Relaxed point defects in Mn5GeSi2 (Amm2)

Each is one defect in a periodic cell, named by the atoms that it adds and removes. Nearby atoms may have rearranged, and its site needn't be the most stable one. Unless it was free, the lattice is the bulk crystal's, which may come from another functional.

One interstitial Ga atom (GaGe8Mn40Si16, net moment 113.5 μB), relaxed in r2SCAN with the lattice free:
65
Lattice="-4.922 0 7.0419 0 -12.2284 0 0.0076 24.4568 14.089" pbc="T T T"
Ge -0.054 -9.774 0.367
Ge -0.054 -2.458 0.367
Mn -1.241 -8.12 1.775
Mn -1.241 -4.112 1.775
Mn -0.018 -1.458 2.656
Mn -0.018 1.455 2.656
Mn -2.428 -0.002 3.52
Mn -2.446 -7.581 4.443
Mn -2.446 -4.651 4.443
Si -0.077 -0.002 4.6
Mn -3.668 -10.209 5.295
Mn -3.668 -2.023 5.295
Mn -1.238 -2.028 5.318
Mn -1.238 2.024 5.318
Si -2.448 -0.002 6.043
Si -2.444 -3.73 6.675
Si -2.444 3.727 6.675
Mn -2.46 -6.116 7.036
Mn -4.918 -0.002 7.087
Ge 0.004 2.413 7.451
Ge 0.004 9.811 7.451
Mn -2.64 -1.643 7.871
Mn -2.64 1.639 7.871
Si -4.919 -6.116 8.135
Si 0.003 6.112 8.133
Mn -3.67 -4.104 8.811
Mn -3.67 4.101 8.811
Mn -1.237 4.089 8.815
Mn -1.237 8.136 8.815
Ga -1.236 12.227 8.834
Si -2.443 6.112 9.542
Si -2.445 2.406 10.196
Si -2.445 9.819 10.196
Mn -4.901 6.112 10.609
Mn -2.692 -0.002 10.691
Ge -4.903 -3.682 10.955
Ge -4.903 3.678 10.955
Ge 0.003 8.507 10.973
Ge 0.003 15.946 10.973
Mn -2.457 4.626 11.487
Mn -2.457 7.599 11.487
Mn -3.666 1.995 12.34
Mn -3.666 10.23 12.34
Mn -1.233 10.205 12.313
Mn -1.233 14.249 12.313
Si -2.358 12.227 13.081
Mn -4.904 4.658 13.234
Mn -4.904 7.566 13.234
Si -2.46 8.54 13.736
Si -2.46 15.913 13.736
Mn -4.673 12.227 14.016
Mn -2.46 6.112 14.076
Mn -2.425 10.74 15.028
Mn -2.425 13.713 15.028
Mn -3.665 8.13 15.865
Mn -3.665 16.324 15.865
Si -2.448 18.341 16.582
Mn -4.673 10.649 16.841
Mn -4.673 13.804 16.841
Si -2.389 14.675 17.281
Si -2.389 22.007 17.281
Mn -4.9 18.341 17.651
Si -4.909 12.227 18.68
Mn -4.914 16.909 20.278
Mn -4.914 19.772 20.278
